Relaxed crystal structures

KBa2P (R-3m), relaxed in r2SCAN:
{"group": "R-3m", "cell": {"a": 4.674, "c": 36.034}, "sites": [["P", "3a", 0, 0, 0], ["K", "3b", 0, 0, 0.5], ["Ba", "6c", 0, 0, 0.2862]]}

K2MgP (P4/nmm), relaxed in r2SCAN:
{"group": "P4/nmm", "origin": 2, "cell": {"a": 4.452, "c": 14.764}, "sites": [["Mg", "2a", 0.75, 0.25, 0], ["P", "2c", 0.25, 0.25, 0.0953], ["K", "2c", 0.25, 0.25, 0.8182], ["K", "2c", 0.25, 0.25, 0.3824]]}

KSr2P (R-3m), relaxed in r2SCAN:
{"group": "R-3m", "cell": {"a": 4.482, "c": 34.649}, "sites": [["P", "3a", 0, 0, 0], ["K", "3b", 0, 0, 0.5], ["Sr", "6c", 0, 0, 0.2885]]}

K3Sr2P (R-3m), relaxed in r2SCAN:
{"group": "R-3m", "cell": {"a": 4.54, "c": 57.52}, "sites": [["P", "3a", 0, 0, 0], ["K", "3b", 0, 0, 0.5], ["K", "6c", 0, 0, 0.0965], ["Sr", "6c", 0, 0, 0.3067]]}

Rb4CaP (P4/nmm), relaxed in r2SCAN:
{"group": "P4/nmm", "origin": 2, "cell": {"a": 5.113, "c": 28.208}, "sites": [["Ca", "2a", 0.75, 0.25, 0], ["P", "2c", 0.25, 0.25, 0.0487], ["Rb", "2c", 0.25, 0.25, 0.9009], ["Rb", "2c", 0.25, 0.25, 0.1793], ["Rb", "2c", 0.25, 0.25, 0.696], ["Rb", "2c", 0.25, 0.25, 0.4353]]}

Cs4BaP (P4/nmm), relaxed in r2SCAN:
{"group": "P4/nmm", "origin": 2, "cell": {"a": 5.695, "c": 29.442}, "sites": [["Ba", "2a", 0.75, 0.25, 0], ["P", "2c", 0.25, 0.25, 0.0519], ["Cs", "2c", 0.25, 0.25, 0.8983], ["Cs", "2c", 0.25, 0.25, 0.1753], ["Cs", "2c", 0.25, 0.25, 0.6995], ["Cs", "2c", 0.25, 0.25, 0.4329]]}

Cs4CaP (P4/nmm), relaxed in r2SCAN:
{"group": "P4/nmm", "origin": 2, "cell": {"a": 5.21, "c": 31.327}, "sites": [["Ca", "2a", 0.75, 0.25, 0], ["P", "2c", 0.25, 0.25, 0.0427], ["Cs", "2c", 0.25, 0.25, 0.9083], ["Cs", "2c", 0.25, 0.25, 0.1705], ["Cs", "2c", 0.25, 0.25, 0.7046], ["Cs", "2c", 0.25, 0.25, 0.4311]]}

CsRb3CaP (P4/nmm), relaxed in r2SCAN:
{"group": "P4/nmm", "origin": 2, "cell": {"a": 5.162, "c": 28.136}, "sites": [["Ca", "2a", 0.75, 0.25, 0], ["P", "2c", 0.25, 0.25, 0.0484], ["Cs", "2c", 0.25, 0.25, 0.8973], ["Rb", "2c", 0.25, 0.25, 0.1849], ["Rb", "2c", 0.25, 0.25, 0.6934], ["Rb", "2c", 0.25, 0.25, 0.4359]]}

Rb4CaP (P4/nmm), relaxed in r2SCAN:
{"group": "P4/nmm", "origin": 2, "cell": {"a": 5.078, "c": 58.762}, "sites": [["Ca", "4f", 0.75, 0.25, 0.0655], ["P", "2c", 0.25, 0.25, 0.0894], ["P", "2c", 0.25, 0.25, 0.9579], ["Rb", "2c", 0.25, 0.25, 0.0163], ["Rb", "2c", 0.25, 0.25, 0.8866], ["Rb", "2c", 0.25, 0.25, 0.1527], ["Rb", "2c", 0.25, 0.25, 0.7868], ["Rb", "2c", 0.25, 0.25, 0.2773], ["Rb", "2c", 0.25, 0.25, 0.6592], ["Rb", "2c", 0.25, 0.25, 0.4048], ["Rb", "2c", 0.25, 0.25, 0.5321]]}

Rb4CaP (P-3m1), relaxed in r2SCAN:
{"group": "P-3m1", "cell": {"a": 4.953, "c": 37.291}, "sites": [["P", "2d", "1/3", "2/3", 0.0489], ["Ca", "2d", "1/3", "2/3", 0.9711], ["Rb", "2c", 0, 0, 0.0984], ["Rb", "2d", "1/3", "2/3", 0.2166], ["Rb", "2d", "1/3", "2/3", 0.6701], ["Rb", "2d", "1/3", "2/3", 0.4429]]}

Cs9Mg4P4 (Cmmm), relaxed in r2SCAN:
{"group": "Cmmm", "cell": {"a": 6.314, "b": 53.946, "c": 6.31}, "sites": [["Cs", "2a", 0, 0, 0], ["Cs", "4j", 0, 0.4435, 0.5], ["Cs", "4i", 0, 0.1138, 0], ["Cs", "4i", 0, 0.3078, 0], ["Cs", "4j", 0, 0.1922, 0.5], ["P", "4i", 0, 0.2242, 0], ["P", "4j", 0, 0.2755, 0.5], ["Mg", "8m", 0.25, 0.25, 0.2504]]}

K3Ba2P (R-3m), relaxed in r2SCAN:
{"group": "R-3m", "cell": {"a": 4.713, "c": 58.339}, "sites": [["P", "3a", 0, 0, 0], ["K", "3b", 0, 0, 0.5], ["K", "6c", 0, 0, 0.0994], ["Ba", "6c", 0, 0, 0.3045]]}

K3Sr2P (P-3m1), relaxed in r2SCAN:
{"group": "P-3m1", "cell": {"a": 4.548, "c": 37.989}, "sites": [["Sr", "2d", "1/3", "2/3", 0.0516], ["P", "2d", "1/3", "2/3", 0.9074], ["Sr", "2c", 0, 0, 0.132], ["K", "2d", "1/3", "2/3", 0.7617], ["K", "2d", "1/3", "2/3", 0.3438], ["K", "2d", "1/3", "2/3", 0.5523]]}

K3Sr2P (P4/nmm), relaxed in r2SCAN:
{"group": "P4/nmm", "origin": 2, "cell": {"a": 4.66, "c": 28.796}, "sites": [["Sr", "2a", 0.75, 0.25, 0], ["P", "2c", 0.25, 0.25, 0.076], ["Sr", "2c", 0.25, 0.25, 0.8942], ["K", "2c", 0.25, 0.25, 0.1998], ["K", "2c", 0.25, 0.25, 0.6851], ["K", "2c", 0.25, 0.25, 0.4387]]}
